Crystal record: CaNbP2 (R-3m)

This crystal was modelled from CaZrP2 (R-3m; itself a constructed crystal) by replacing Zr by Nb.

How was it computed?
Structure relaxed by r2SCAN in our DFT code. Relaxed separately: PBEsol (our DFT code).

Computing times, on virtual CPUs of a shared AMD EPYC server
Method | k-points | One run
r2SCAN (our DFT code) | 12×12×12 | 37 s on 1 CPU
PBEsol (our DFT code) | 12×12×12 | 24 s on 1 CPU
r2SCAN+SOC (our DFT code) | 12×12×12 | 70 s on 1 CPU
MS0 (VASP) | 12×12×12 | not given
HSE06 (our DFT code) | 10×10×10 | 34 s on 6 CPUs
One run is the wall time to compute the 4-atom cell from scratch, at fixed geometry with those k-points, plus any analysis of its bands, orbitals and charges, which differs between methods.

The formation energy's elemental references include orthorhombic P. The plasma energy is the unscreened one, from the bands' slopes on the Fermi surface, which was sampled on a fine grid of its own, and not on the k-mesh. It is not the plasmon's energy, which is shifted by transitions between bands. Among metals that have been measured, Drude fits to optical data mostly come within 10% of such values for simple and noble metals. They are up to about 40% lower for transition metals and their compounds, and lower still for strongly correlated ones. The mean over directions is a root mean square, and can be far from the value in any one direction: here the values in the basal plane and along c differ by a factor of up to 1.8. The product ρλ of resistivity and mean free path follows from the Fermi surface alone, which was sampled on a fine grid of its own, and not on the k-mesh. It assumes one mean free path λ for all electrons, and gives neither ρ nor λ by itself. The smaller it is, the less resistivity a thin film's or wire's surfaces add. As a guide to real films it is rough: among metals that have been measured, fits to resistivity against thickness match it for some, and are larger for most, at times tenfold. The mean over directions is a harmonic one, and can be far from the value in any one direction: here the values in the basal plane and along c differ by a factor of up to 2.8.

What does the calculation predict?
Property | Method and value
Formation energy (eV/atom) | r2SCAN gives −1.088, PBEsol gives −0.989
Volume per atom (Å³) | r2SCAN gives 19.36, PBEsol gives 18.67
Drude plasma energy (mean over directions), in eV | r2SCAN gives 4.00, PBEsol gives 3.93
Resistivity times mean free path, ρλ (mean over directions), in 10⁻¹⁶ Ω m² | r2SCAN gives 14.0, PBEsol gives 14.4

It has no band gap in r2SCAN, and the states at the Fermi level are mainly Nb d and P p. It has none in HSE06 either.

What is known of its stability?
At 0 K, PBEsol finds an imaginary vibration in a supercell of 256 atoms, which may only come from too few k-points.

Where are the atoms?
The crystal is trigonal, R-3m (No. 166, hexagonal axes), with a = 3.670 Å, c = 19.920 Å. Its sites are P 6c (0, 0, 0.2396); Ca 3a (0, 0, 0); Nb 3b (0, 0, 1/2).